Relaxed point defects in Na8ZrO6 (R-3)

Each is one defect in a periodic cell, named by the atoms that it adds and removes. Nearby atoms may have rearranged, and its site needn't be the most stable one. Unless it was free, the lattice is the bulk crystal's, which may come from another functional.

One O vacancy (Na48O35Zr6, charge +2), loosely relaxed in r2SCAN:
89
Lattice="3.1305 9.0369 -5.6465 9.3915 1.8074 5.6465 9.3915 -1.8074 -5.6465" pbc="T T T"
O 11.651 5.76 -10.002
Na 10.193 7.35 -9.381
Na 8.077 7.026 -7.75
Na 11.412 5.724 -7.602
Na 14.295 7.134 -7.557
O 10.141 7.497 -7.017
O 10.686 3.69 -6.881
O 16.474 7.501 -6.941
O 13.447 5.143 -6.831
Na 9.286 5.369 -5.806
Na 15.669 5.537 -5.836
Na 9.383 2.163 -5.626
Zr 6.281 3.596 -5.648
Zr 12.467 3.595 -5.626
Na 6.354 7.026 -5.551
Zr 9.203 8.929 -5.645
Na 18.907 7.227 -5.519
Na 12.573 6.96 -5.423
O 14.717 7.484 -4.498
O 11.147 8.837 -4.51
O 17.463 9.008 -4.451
O 5.323 2.079 -4.376
O 11.467 2.076 -4.435
O 14.26 3.437 -4.405
O 8.052 3.542 -4.376
O 5.451 5.189 -4.402
O 11.714 5.151 -4.365
O 18.029 5.244 -4.418
O 8.371 7.463 -4.404
O 4.784 9.019 -4.365
Na 16.473 3.663 -3.923
Na 16.757 6.967 -3.756
Na 13.3 9.098 -3.838
Na 13.507 1.426 -3.651
Na 13.887 5.492 -3.672
Na 10.412 6.873 -3.676
Na 10.636 0.208 -3.569
Na 3.96 3.757 -3.594
Na 10.138 3.773 -3.575
Na 20.13 5.614 -3.6
Na 6.941 9.103 -3.621
Na 7.539 5.523 -3.532
Na 4.239 6.928 -3.549
Na 7.253 1.733 -3.377
Na 11.158 8.951 -2.188
Na 11.582 2.225 -2.088
Na 14.477 3.43 -2.065
Na 17.935 5.271 -2.117
Na 14.598 7.43 -2.092
Na 14.975 -0.116 -2.034
Na 17.672 1.972 -2.037
Na 11.807 5.382 -2.038
Na 8.343 7.562 -1.98
Na 5.049 2.017 -1.935
Na 1.826 3.434 -1.938
Na 5.479 5.321 -1.895
Na 8.144 3.489 -1.609
O 13.337 9.136 -1.366
O 10.792 0.222 -1.283
O 13.53 1.512 -1.292
O 10.33 3.948 -1.271
O 16.599 6.908 -1.266
O 10.404 7.023 -1.265
O 4.364 -0.022 -1.228
O 3.926 3.816 -1.22
O 16.554 3.779 -1.184
O 13.914 5.441 -1.244
O 7.622 5.59 -1.179
Na 8.622 -0.007 -1.147
O 7.08 1.587 -1.108
O 17.014 0.105 -0.926
Na 15.462 1.91 -0.152
Zr 12.657 10.559 -0.165
Zr 12.593 0.039 -0.069
Na 2.982 1.703 -0.091
Na 9.916 2.093 -0.095
Na 12.561 7.144 -0.13
Zr 9.495 5.526 -0.01
Na 5.914 3.542 0.076
Na 12.615 3.751 0.109
O 5.344 1.49 1.249
O 11.71 1.61 1.227
O 8.575 3.912 1.153
O 11.246 5.409 1.245
Na 7.56 1.976 1.277
Na 13.786 1.978 1.984
Na 10.535 3.41 2.055
Na 11.734 1.588 3.529
O 10.306 3.213 4.445

One O vacancy (Na48O35Zr6, charge +1, atomic moments summing to 0.3 μB), loosely relaxed in r2SCAN:
89
Lattice="3.1305 9.0369 -5.6465 9.3915 1.8074 5.6465 9.3915 -1.8074 -5.6465" pbc="T T T"
O 11.636 5.741 -10.017
Na 10.275 7.446 -9.318
Na 8.102 7.029 -7.751
Na 11.406 5.717 -7.6
Na 14.288 7.147 -7.597
O 10.682 3.678 -6.874
O 10.13 7.443 -6.905
O 16.465 7.495 -6.926
O 13.449 5.149 -6.833
Na 9.273 5.367 -5.803
Na 15.663 5.543 -5.834
Na 9.337 2.077 -5.588
Zr 6.276 3.612 -5.642
Zr 12.46 3.582 -5.619
Zr 9.223 8.942 -5.636
Na 6.346 7.079 -5.537
Na 18.923 7.275 -5.495
Na 12.565 6.987 -5.446
O 14.725 7.481 -4.477
O 11.163 8.847 -4.509
O 5.318 2.112 -4.387
O 11.488 2.076 -4.433
O 14.265 3.439 -4.407
O 8.039 3.587 -4.406
O 11.715 5.148 -4.368
O 5.441 5.211 -4.406
O 18.027 5.238 -4.418
O 8.363 7.491 -4.363
O 4.839 8.994 -4.402
O 17.495 8.992 -4.443
Na 16.47 3.663 -3.916
Na 13.304 9.102 -3.834
Na 13.879 5.499 -3.671
Na 10.412 6.874 -3.698
Na 16.764 6.964 -3.74
Na 10.492 0.195 -3.617
Na 13.501 1.431 -3.629
Na 3.956 3.772 -3.604
Na 10.128 3.756 -3.594
Na 20.122 5.606 -3.602
Na 4.236 6.942 -3.563
Na 6.948 9.118 -3.605
Na 7.522 5.547 -3.531
Na 7.302 1.679 -3.434
Na 11.184 8.912 -2.185
Na 11.556 2.179 -2.085
Na 17.941 5.276 -2.103
Na 14.593 7.444 -2.084
Na 14.961 -0.126 -2.03
Na 5.06 2.026 -1.979
Na 17.678 1.978 -2.031
Na 14.463 3.437 -2.049
Na 11.794 5.358 -2.041
Na 8.35 7.569 -1.963
Na 1.825 3.427 -1.925
Na 5.48 5.327 -1.887
Na 8.123 3.471 -1.638
Na 8.601 0.002 -1.276
O 13.536 1.52 -1.268
O 10.313 3.924 -1.276
O 13.896 5.458 -1.253
O 16.593 6.924 -1.276
O 10.404 6.991 -1.271
O 13.342 9.16 -1.347
O 4.392 -0.011 -1.241
O 10.808 0.2 -1.24
O 3.932 3.822 -1.23
O 16.531 3.806 -1.218
O 7.627 5.584 -1.179
O 17.021 0.038 -1.065
O 7.052 1.597 -1.073
Zr 12.601 0.032 -0.052
Na 2.988 1.692 -0.08
Na 15.547 1.89 -0.143
Na 9.887 2.066 -0.087
Na 12.556 7.174 -0.137
Zr 12.627 10.609 -0.146
Zr 9.492 5.513 -0.005
Na 5.902 3.502 0.079
Na 12.616 3.741 0.104
O 11.722 1.612 1.235
O 8.574 3.91 1.159
O 11.246 5.407 1.245
O 5.34 1.505 1.279
Na 7.558 1.972 1.356
Na 13.821 1.975 1.954
Na 10.544 3.405 2.049
Na 11.753 1.589 3.541
O 10.331 3.21 4.404

One Na vacancy (Na47O36Zr6, charge -1), loosely relaxed in r2SCAN:
89
Lattice="3.1305 9.0369 -5.6465 9.3915 1.8074 5.6465 9.3915 -1.8074 -5.6465" pbc="T T T"
O 11.595 5.73 -10.037
Na 10.299 7.362 -9.14
Na 8.042 7.072 -7.553
Na 11.447 5.729 -7.116
Na 14.3 7.063 -6.969
O 10.666 3.566 -6.881
O 16.596 7.508 -6.923
O 13.49 5.009 -6.767
O 10.079 7.444 -6.803
Na 9.204 5.107 -5.776
Na 16.144 5.583 -5.799
Zr 12.451 3.417 -5.621
Na 18.967 7.301 -5.566
Na 9.373 1.758 -5.505
Na 6.049 7.182 -5.533
O 11.126 9.102 -4.554
O 8.516 -0.227 -4.541
O 11.582 5.029 -4.482
Na 13.715 5.652 -4.453
Na 10.627 6.972 -4.476
O 14.925 7.488 -4.532
O 11.485 1.979 -4.373
O 14.224 3.399 -4.386
O 8.035 3.562 -4.386
O 17.972 5.212 -4.382
O 8.376 7.601 -4.425
O 4.88 8.986 -4.449
Na 13.313 8.998 -4.359
O 17.565 9.031 -4.393
O 5.315 2.139 -4.344
O 5.429 5.232 -4.337
Na 16.385 3.707 -3.754
Na 7.519 5.665 -3.667
Na 13.485 1.433 -3.579
Na 7.374 1.484 -3.575
Na 10.141 3.655 -3.587
Na 3.902 3.808 -3.62
Na 20.094 5.646 -3.58
Na 16.864 7.018 -3.611
Na 10.513 0.061 -3.481
Na 4.175 7.054 -3.467
Na 6.903 9.143 -3.547
Na 14.52 7.381 -2.156
Na 8.585 7.587 -2.169
Na 11.387 8.811 -2.188
Na 14.941 -0.106 -2.055
Na 14.346 3.55 -2.071
Na 17.939 5.203 -2.052
Na 11.749 5.416 -2.142
Na 5.135 2.116 -2.039
Na 17.693 2.075 -1.976
Na 1.816 3.37 -2.039
Na 8.043 3.566 -2.002
Na 11.499 2.145 -1.904
Na 5.511 5.317 -1.867
O 17.028 -0.019 -1.324
O 4.394 0.126 -1.277
O 13.59 1.546 -1.263
O 10.239 3.908 -1.256
O 7.694 5.635 -1.28
O 16.563 6.891 -1.256
Na 8.634 -0.181 -1.249
O 7.141 1.608 -1.228
O 3.914 3.771 -1.25
O 16.435 3.827 -1.232
O 13.392 9.177 -1.221
O 10.814 0.194 -1.137
O 13.806 5.486 -1.104
O 10.442 6.989 -1.146
Na 9.262 2.1 -0.161
Na 2.949 1.676 -0.112
Na 15.735 1.797 -0.112
Na 12.56 7.3 -0.082
Zr 6.066 0.082 0.002
Zr 12.73 0.09 -0.005
Zr 15.6 5.406 0.035
Zr 9.477 5.503 -0.008
Zr 12.521 10.8 -0.032
Na 12.578 3.755 0.136
Na 6.146 3.504 0.168
O 11.801 1.596 1.218
O 8.428 3.914 1.195
O 5.349 1.586 1.274
O 11.172 5.354 1.29
Na 7.54 1.993 1.986
Na 13.866 2.006 2.024
Na 10.467 3.288 1.951
Na 11.674 1.564 3.52
O 10.336 3.24 4.306

One Zr vacancy (Na48O36Zr5, charge -4), loosely relaxed in r2SCAN:
89
Lattice="3.1305 9.0369 -5.6465 9.3915 1.8074 5.6465 9.3915 -1.8074 -5.6465" pbc="T T T"
Na 11.545 5.722 -7.833
Na 14.435 7.032 -7.838
Na 8.459 7.109 -7.841
O 7.351 5.139 -6.87
O 10.766 3.791 -6.829
O 16.471 7.374 -6.82
O 10.397 7.493 -6.811
O 13.483 5.239 -6.717
Na 15.682 5.328 -5.709
Na 9.62 5.625 -5.705
Zr 12.546 3.718 -5.616
Na 6.678 7.177 -5.596
Na 12.567 7.274 -5.613
Zr 15.502 9.006 -5.608
Na 18.508 7.244 -5.515
Na 9.444 2.026 -5.407
Na 4.095 7.209 -4.659
Na 10.524 -0.193 -4.626
Na 19.929 9.18 -4.561
O 5.445 5.179 -4.462
O 11.247 9.134 -4.485
O 11.575 2.215 -4.428
O 8.004 3.574 -4.367
O 17.836 5.071 -4.4
O 20.699 7.186 -4.378
O 8.67 7.481 -4.357
O 14.711 7.504 -4.357
O 5.447 8.87 -4.42
O 17.339 9.032 -4.41
O 8.464 0.19 -4.347
O 14.352 3.555 -4.336
O 11.71 5.273 -4.326
Na 3.873 3.756 -3.754
Na 13.531 1.562 -3.684
Na 19.914 5.408 -3.66
Na 7.563 5.607 -3.667
Na 13.824 5.611 -3.654
Na 7.152 1.611 -3.608
Na 10.163 3.825 -3.639
Na 16.751 6.933 -3.635
Na 7.34 9.093 -3.597
Na 16.567 3.474 -3.459
Na 10.709 7.231 -3.45
Na 13.269 9.135 -3.478
Na 8.642 -0.095 -2.173
Na 11.204 1.806 -2.198
Na 5.347 5.564 -2.193
Na 14.574 -0.054 -2.051
Na 5.162 2.106 -2.012
Na 8.091 3.429 -1.996
Na 14.348 3.432 -1.986
Na 2.002 3.633 -1.984
Na 11.748 5.218 -2.009
Na 14.76 7.426 -2.042
Na 8.381 7.476 -1.969
Na 18.039 5.282 -1.893
O 7.205 1.536 -1.293
O 13.243 1.559 -1.293
O 1.217 1.852 -1.273
O 10.204 3.766 -1.323
O 7.561 5.484 -1.315
O 13.906 5.465 -1.283
O 13.449 8.847 -1.305
O 10.665 -0.099 -1.166
O 4.572 0.006 -1.24
O 16.471 0.17 -1.234
O 16.467 3.856 -1.19
O 4.081 3.97 -1.249
O 10.336 6.828 -1.218
Na 1.984 -0.145 -1.097
Na 17.822 1.831 -0.996
Na 11.388 9.231 -1.026
Na 12.471 7.012 -0.241
Na 3.404 1.791 -0.133
Na 15.237 1.86 -0.054
Zr 6.411 0.035 -0.044
Na 9.348 1.763 -0.033
Zr 9.364 5.319 -0.034
Zr 15.651 5.421 -0.004
Na 12.292 3.414 0.056
Na 6.234 3.712 0.06
O 8.432 3.799 1.067
O 11.518 1.544 1.164
O 5.44 1.663 1.168
O 14.563 3.9 1.222
O 11.146 5.252 1.179
Na 13.457 1.931 2.19
Na 7.478 2.006 2.184
Na 10.371 3.321 2.18

One Zr vacancy (Na48O36Zr5, charge -3, atomic moments summing to 0.8 μB), loosely relaxed in r2SCAN:
89
Lattice="3.1305 9.0369 -5.6465 9.3915 1.8074 5.6465 9.3915 -1.8074 -5.6465" pbc="T T T"
Na 11.546 5.717 -7.827
Na 14.435 7.026 -7.818
Na 8.445 7.111 -7.837
O 7.339 5.145 -6.87
O 10.756 3.786 -6.847
O 16.469 7.375 -6.826
O 10.394 7.49 -6.826
O 13.478 5.225 -6.73
Na 15.68 5.32 -5.72
Na 9.615 5.617 -5.716
Zr 12.543 3.711 -5.614
Na 6.699 7.167 -5.607
Na 12.567 7.274 -5.611
Zr 15.504 9.017 -5.607
Na 18.474 7.199 -5.521
Na 9.44 2.052 -5.446
Na 10.559 -0.125 -4.586
Na 4.132 7.181 -4.622
Na 19.893 9.156 -4.554
O 5.45 5.188 -4.461
O 11.239 9.131 -4.47
O 8.46 0.167 -4.374
O 11.561 2.19 -4.434
O 8.006 3.559 -4.367
O 17.842 5.086 -4.402
O 20.73 7.177 -4.404
O 8.656 7.481 -4.365
O 5.43 8.889 -4.431
O 17.357 9.021 -4.415
O 14.34 3.556 -4.345
O 11.705 5.263 -4.338
O 14.693 7.526 -4.345
Na 13.531 1.565 -3.674
Na 3.897 3.751 -3.728
Na 19.918 5.415 -3.655
Na 7.572 5.595 -3.661
Na 13.822 5.613 -3.664
Na 7.165 1.604 -3.615
Na 10.164 3.816 -3.636
Na 16.73 6.932 -3.635
Na 7.329 9.098 -3.606
Na 16.549 3.498 -3.476
Na 10.692 7.208 -3.473
Na 13.258 9.152 -3.48
Na 8.656 -0.11 -2.171
Na 11.22 1.827 -2.178
Na 5.366 5.543 -2.175
Na 14.586 -0.058 -2.042
Na 5.184 2.106 -2.012
Na 8.094 3.425 -1.987
Na 14.341 3.444 -1.992
Na 1.998 3.626 -1.992
Na 11.75 5.223 -2.016
Na 14.747 7.437 -2.034
Na 8.381 7.471 -1.976
Na 18.017 5.288 -1.92
O 7.221 1.514 -1.304
O 13.258 1.558 -1.285
O 10.21 3.776 -1.314
O 7.573 5.481 -1.307
O 13.906 5.48 -1.284
O 13.447 8.87 -1.275
O 10.674 -0.092 -1.174
O 4.558 0.016 -1.234
O 16.485 0.15 -1.221
O 1.186 1.862 -1.25
O 16.463 3.849 -1.191
O 4.075 3.954 -1.248
O 10.351 6.847 -1.216
Na 2.015 -0.118 -1.098
Na 11.345 9.157 -1.072
Na 17.786 1.858 -1.027
Na 12.474 6.984 -0.204
Na 3.435 1.835 -0.129
Zr 6.41 0.025 -0.042
Na 9.348 1.766 -0.036
Na 15.217 1.878 -0.045
Zr 9.368 5.322 -0.036
Zr 15.652 5.421 -0.003
Na 12.298 3.423 0.066
Na 6.235 3.718 0.07
O 8.436 3.813 1.081
O 11.521 1.548 1.178
O 5.445 1.663 1.178
O 14.573 3.895 1.221
O 11.159 5.259 1.193
Na 13.47 1.925 2.189
Na 7.478 2.017 2.165
Na 10.37 3.329 2.176

One interstitial O atom (Na48O37Zr6, charge -2), loosely relaxed in r2SCAN:
91
Lattice="3.1305 9.0369 -5.6465 9.3915 1.8074 5.6465 9.3915 -1.8074 -5.6465" pbc="T T T"
O 11.586 5.771 -10.045
Na 10.178 7.403 -9.303
Na 11.449 5.71 -7.671
Na 14.515 7.022 -7.575
Na 8.107 7.073 -7.55
O 10.29 7.498 -6.994
O 10.701 3.697 -6.881
O 13.313 5.217 -6.622
O 16.637 7.545 -6.597
Na 15.647 5.44 -5.995
Na 9.384 5.426 -5.778
Zr 9.447 9.009 -5.696
Zr 12.466 3.644 -5.61
Na 9.365 1.793 -5.545
Na 12.539 7.217 -5.525
Na 18.724 7.308 -5.489
Na 6.254 7.188 -5.31
O 5.265 5.104 -4.681
O 8.598 7.426 -4.688
O 4.906 9.132 -4.689
O 8.547 -0.179 -4.439
O 11.502 2.076 -4.374
O 14.278 3.475 -4.397
O 7.993 3.553 -4.413
O 18.022 5.204 -4.372
O 14.669 7.571 -4.356
O 11.21 8.954 -4.42
O 11.625 5.151 -4.303
O 17.431 9.033 -4.272
Na 16.431 3.763 -3.759
Na 7.069 8.999 -3.774
Na 7.307 1.534 -3.658
Na 13.559 1.459 -3.731
Na 7.398 5.628 -3.719
Na 13.803 5.579 -3.737
Na 20.12 5.606 -3.708
Na 16.716 6.939 -3.703
Na 4.307 7.035 -3.729
Na 10.659 0.142 -3.645
Na 3.948 3.714 -3.621
Na 10.11 3.7 -3.644
Na 10.465 6.944 -3.633
Na 13.299 9.187 -3.624
O 6.262 7.231 -2.826
Na 14.374 3.407 -2.071
Na 8.67 -0.091 -2.014
Na 14.823 -0.107 -2.026
Na 11.467 2.079 -1.989
Na 17.667 2.086 -2.031
Na 1.835 3.488 -2.007
Na 8.121 3.468 -2.016
Na 11.72 5.254 -1.989
Na 18.001 5.271 -2.027
Na 14.584 7.517 -1.956
Na 5.233 2.154 -1.92
Na 5.446 5.451 -1.905
Na 8.211 7.434 -1.916
Na 11.183 8.854 -1.941
O 13.86 5.43 -1.369
O 4.502 0.141 -1.253
O 16.928 0.086 -1.264
O 7.288 1.536 -1.278
O 16.465 3.804 -1.297
O 10.316 6.886 -1.254
O 16.629 6.888 -1.289
O 13.28 9.253 -1.28
O 10.783 0.058 -1.243
O 13.477 1.531 -1.225
O 10.226 3.795 -1.216
O 3.935 3.876 -1.247
O 7.61 5.323 -0.968
Na 3.054 1.786 -0.159
Na 12.576 7.162 -0.153
Zr 18.758 0.04 -0.051
Na 9.417 1.826 -0.115
Na 15.611 1.837 -0.126
Zr 15.605 5.402 -0.072
Zr 9.414 5.38 0.048
Zr 12.555 0.027 0.075
Na 12.545 3.586 0.128
Na 6.334 3.635 0.152
O 5.456 1.541 1.245
O 14.689 3.89 1.218
O 11.701 1.62 1.3
O 8.474 3.867 1.319
O 11.238 5.335 1.265
Na 7.551 1.931 2.005
Na 10.498 3.332 2.025
Na 13.79 2.02 2.072
Na 11.74 1.666 3.764
O 10.297 3.364 4.322

One interstitial O atom (Na48O37Zr6, charge -1, atomic moments summing to 0.8 μB), loosely relaxed in r2SCAN:
91
Lattice="3.1305 9.0369 -5.6465 9.3915 1.8074 5.6465 9.3915 -1.8074 -5.6465" pbc="T T T"
O 11.578 5.743 -10.067
Na 10.178 7.368 -9.328
Na 11.417 5.696 -7.671
Na 14.42 7.04 -7.614
Na 8.105 7.064 -7.598
O 10.254 7.474 -6.98
O 10.699 3.695 -6.866
O 16.556 7.444 -6.788
O 13.33 5.2 -6.704
Na 15.634 5.412 -5.897
Na 9.385 5.459 -5.76
Zr 9.431 9.011 -5.69
Zr 12.472 3.638 -5.616
Na 9.387 1.811 -5.527
Na 12.516 7.191 -5.531
Na 18.733 7.237 -5.535
Na 6.265 7.236 -5.405
O 8.578 7.45 -4.594
O 4.897 9.109 -4.596
O 5.348 5.205 -4.511
O 8.54 -0.189 -4.443
O 11.516 2.095 -4.372
O 14.296 3.518 -4.4
O 8.008 3.551 -4.402
O 17.986 5.196 -4.377
O 14.683 7.551 -4.393
O 11.208 8.96 -4.434
O 17.438 8.979 -4.37
O 11.657 5.179 -4.319
Na 7.303 1.524 -3.656
Na 13.577 1.491 -3.73
Na 16.43 3.748 -3.71
Na 7.48 5.614 -3.678
Na 13.8 5.589 -3.698
Na 20.088 5.593 -3.698
Na 16.712 6.937 -3.687
Na 4.245 7.049 -3.684
Na 7.072 9.054 -3.75
Na 10.645 0.174 -3.644
Na 3.941 3.742 -3.621
Na 10.139 3.734 -3.642
Na 10.493 6.958 -3.628
Na 13.302 9.165 -3.646
O 6.257 7.231 -2.821
Na 8.647 -0.118 -2.006
Na 14.837 -0.133 -2.032
Na 11.477 2.094 -1.988
Na 17.681 2.099 -2.014
Na 8.135 3.44 -2.009
Na 14.364 3.436 -2.029
Na 1.842 3.48 -1.998
Na 11.724 5.291 -1.968
Na 18.002 5.297 -2.002
Na 8.273 7.41 -1.959
Na 14.584 7.519 -1.965
Na 11.206 8.869 -1.952
Na 5.201 2.117 -1.923
Na 5.446 5.394 -1.908
O 4.479 0.094 -1.256
O 16.947 0.086 -1.268
O 7.266 1.518 -1.276
O 16.466 3.836 -1.257
O 13.861 5.477 -1.281
O 16.614 6.911 -1.26
O 13.309 9.258 -1.274
O 10.772 0.065 -1.249
O 13.489 1.507 -1.245
O 10.236 3.806 -1.208
O 3.939 3.865 -1.229
O 10.329 6.914 -1.23
O 7.617 5.348 -1.056
Na 3.055 1.781 -0.138
Na 9.399 1.806 -0.129
Na 15.633 1.79 -0.143
Na 12.566 7.222 -0.113
Zr 12.537 0.017 0.029
Zr 9.399 5.381 0.039
Zr 15.635 5.406 -0.036
Na 6.334 3.63 0.135
Na 12.535 3.629 0.137
O 5.454 1.552 1.226
O 14.683 3.914 1.235
O 11.707 1.584 1.252
O 8.464 3.883 1.307
O 11.221 5.335 1.267
Na 7.552 1.942 1.999
Na 13.809 1.984 2.02
Na 10.491 3.321 2.01
Na 11.737 1.67 3.708
O 10.316 3.348 4.334
Zr 9.379 1.85 5.599

One interstitial Na atom (Na49O36Zr6, charge +1), loosely relaxed in r2SCAN:
91
Lattice="3.1305 9.0369 -5.6465 9.3915 1.8074 5.6465 9.3915 -1.8074 -5.6465" pbc="T T T"
O 11.719 5.692 -9.956
Na 10.196 7.303 -9.38
Na 8.161 7.043 -7.666
Na 11.49 5.81 -7.598
Na 14.354 7.04 -7.618
O 13.506 5.029 -6.974
O 10.766 3.758 -6.939
O 10.223 7.472 -6.869
O 16.47 7.453 -6.891
O 7.231 5.123 -6.842
Na 9.424 5.439 -5.792
Na 15.664 5.36 -5.798
Zr 9.405 -1.786 -5.651
Zr 12.5 3.614 -5.577
Na 18.513 7.323 -5.645
Na 6.433 7.368 -5.622
Zr 9.404 9.029 -5.626
Zr 15.613 9.024 -5.636
Na 9.297 1.786 -5.481
Na 12.508 7.296 -5.465
O 17.775 5.193 -4.503
O 5.001 9.077 -4.487
O 8.57 -0.23 -4.394
O 11.527 2.123 -4.411
O 8.031 3.494 -4.389
O 14.288 3.51 -4.424
O 11.701 5.202 -4.4
O 8.423 7.52 -4.383
O 14.646 7.536 -4.405
O 11.174 8.946 -4.373
O 17.414 8.916 -4.396
O 5.323 5.067 -4.339
Na 19.804 5.758 -4.061
Na 4.484 7.069 -3.87
Na 3.908 3.402 -3.834
Na 13.56 1.491 -3.688
Na 7.48 5.554 -3.728
Na 10.659 0.174 -3.642
Na 7.302 1.479 -3.606
Na 16.404 3.707 -3.643
Na 10.154 3.765 -3.648
Na 13.81 5.58 -3.647
Na 10.449 6.938 -3.62
Na 16.633 6.918 -3.63
Na 7.073 9.196 -3.626
Na 13.298 9.174 -3.61
Na 3.066 5.408 -2.83
Na 8.598 -0.128 -1.997
Na 14.839 -0.075 -2.004
Na 17.674 2.049 -1.993
Na 11.41 2.068 -2.019
Na 8.135 3.405 -2.005
Na 14.381 3.43 -2.002
Na 18.033 5.306 -2.022
Na 8.306 7.469 -1.996
Na 5.162 2.075 -1.912
Na 1.7 3.434 -1.927
Na 5.531 5.174 -1.944
Na 11.741 5.298 -1.939
Na 14.589 7.513 -1.945
Na 11.238 8.848 -1.903
O 3.849 3.83 -1.318
O 16.51 3.834 -1.271
O 7.631 5.435 -1.274
O 4.465 0.038 -1.226
O 16.952 0.04 -1.166
O 10.712 0.055 -1.231
O 7.215 1.508 -1.214
O 13.432 1.516 -1.249
O 10.233 3.818 -1.198
O 13.882 5.469 -1.243
O 10.337 6.922 -1.184
O 13.361 9.249 -1.202
Na 3.06 1.767 -0.146
Na 9.388 1.784 -0.112
Na 15.617 1.836 -0.11
Na 12.598 7.189 -0.125
Na 12.552 3.4 0.032
Zr 9.345 5.39 -0.013
Zr 15.679 5.367 -0.022
Na 6.34 3.532 0.171
O 14.742 3.754 1.14
O 11.688 1.584 1.248
O 5.463 1.595 1.251
O 8.424 3.897 1.256
O 11.14 5.473 1.338
Na 7.568 1.931 2.046
Na 13.811 1.906 2.028
Na 10.478 3.372 1.951
Na 11.714 1.687 3.641
O 10.3 3.284 4.374

One interstitial Zr atom (Na48O36Zr7, charge +4), loosely relaxed in r2SCAN:
91
Lattice="3.1305 9.0369 -5.6465 9.3915 1.8074 5.6465 9.3915 -1.8074 -5.6465" pbc="T T T"
Zr 12.787 7.254 -11.105
O 14.199 7.223 -9.774
Na 10.15 7.337 -9.407
Na 8.074 7.021 -7.817
Na 11.494 5.656 -7.635
O 17.009 7.426 -7.617
Na 14.748 7.101 -7.527
O 10.205 7.39 -7.053
O 10.748 3.651 -6.914
O 13.559 5.141 -6.858
Na 9.317 5.245 -5.918
Na 9.447 1.85 -5.596
Zr 12.529 3.57 -5.627
Zr 6.335 3.675 -5.634
Na 6.407 6.959 -5.61
Na 12.765 7.103 -5.623
Na 15.377 4.989 -5.549
Na 18.723 7.237 -5.451
O 8.497 -0.253 -4.58
O 17.924 5.204 -4.573
O 8.116 3.637 -4.464
O 11.759 5.124 -4.456
O 20.948 7.505 -4.52
O 8.515 7.662 -4.527
O 11.012 8.998 -4.506
O 17.358 8.961 -4.547
O 11.607 2.062 -4.426
O 5.354 2.183 -4.397
O 14.662 7.552 -4.446
O 14.285 3.461 -4.302
O 5.548 5.24 -4.348
Na 10.556 6.833 -4.195
Na 6.905 9.151 -4.198
Na 7.447 1.566 -3.741
Na 10.216 3.759 -3.674
Na 20.058 5.579 -3.692
Na 16.664 6.904 -3.739
Na 10.673 0.274 -3.586
Na 3.93 3.746 -3.649
Na 13.627 1.373 -3.488
Na 16.409 3.688 -3.492
Na 13.716 5.561 -3.546
Na 7.723 5.727 -3.525
Na 4.235 6.964 -3.506
Na 12.94 9.214 -3.361
Zr 9.379 9.017 -2.994
Na 8.712 -0.293 -2.151
Na 5.286 2.171 -2.098
Na 8.1 3.446 -2.104
Na 18.003 5.229 -2.076
Na 5.488 5.262 -2.067
Na 14.62 7.535 -2.109
Na 11.463 2.232 -2.038
Na 1.847 3.463 -2.03
Na 14.272 3.549 -1.964
O 10.069 7.367 -1.976
Na 11.535 5.583 -1.898
Na 17.597 1.815 -1.751
O 4.513 0.107 -1.407
O 7.342 1.437 -1.431
O 3.983 3.836 -1.288
O 16.62 6.924 -1.336
O 10.781 0.105 -1.246
Na 14.755 0.22 -1.155
O 1.011 1.463 -1.154
O 16.471 3.835 -1.208
O 10.158 3.879 -1.207
O 13.828 5.592 -1.203
Na 8.009 7.28 -1.175
O 7.477 5.225 -1.008
Na 11.504 8.668 -1.048
O 13.581 9.259 -1.026
O 13.293 1.765 -0.934
Zr 6.309 -0.017 -0.402
Na 9.391 1.696 -0.234
Na 3.161 2.034 -0.202
Na 15.494 2.25 0.024
Na 6.01 3.678 0.082
Na 12.51 3.833 0.059
Na 13.059 7.236 0.075
Zr 12.237 0.248 0.224
Zr 9.271 5.155 0.191
O 5.497 1.476 1.125
O 11.159 5.386 1.165
O 11.466 1.562 1.453
O 8.518 3.97 1.541
Na 7.554 2.125 1.606
Na 13.745 2.072 1.925
Na 10.503 3.357 2.191
Na 11.791 1.664 3.703
O 7.318 1.392 3.765
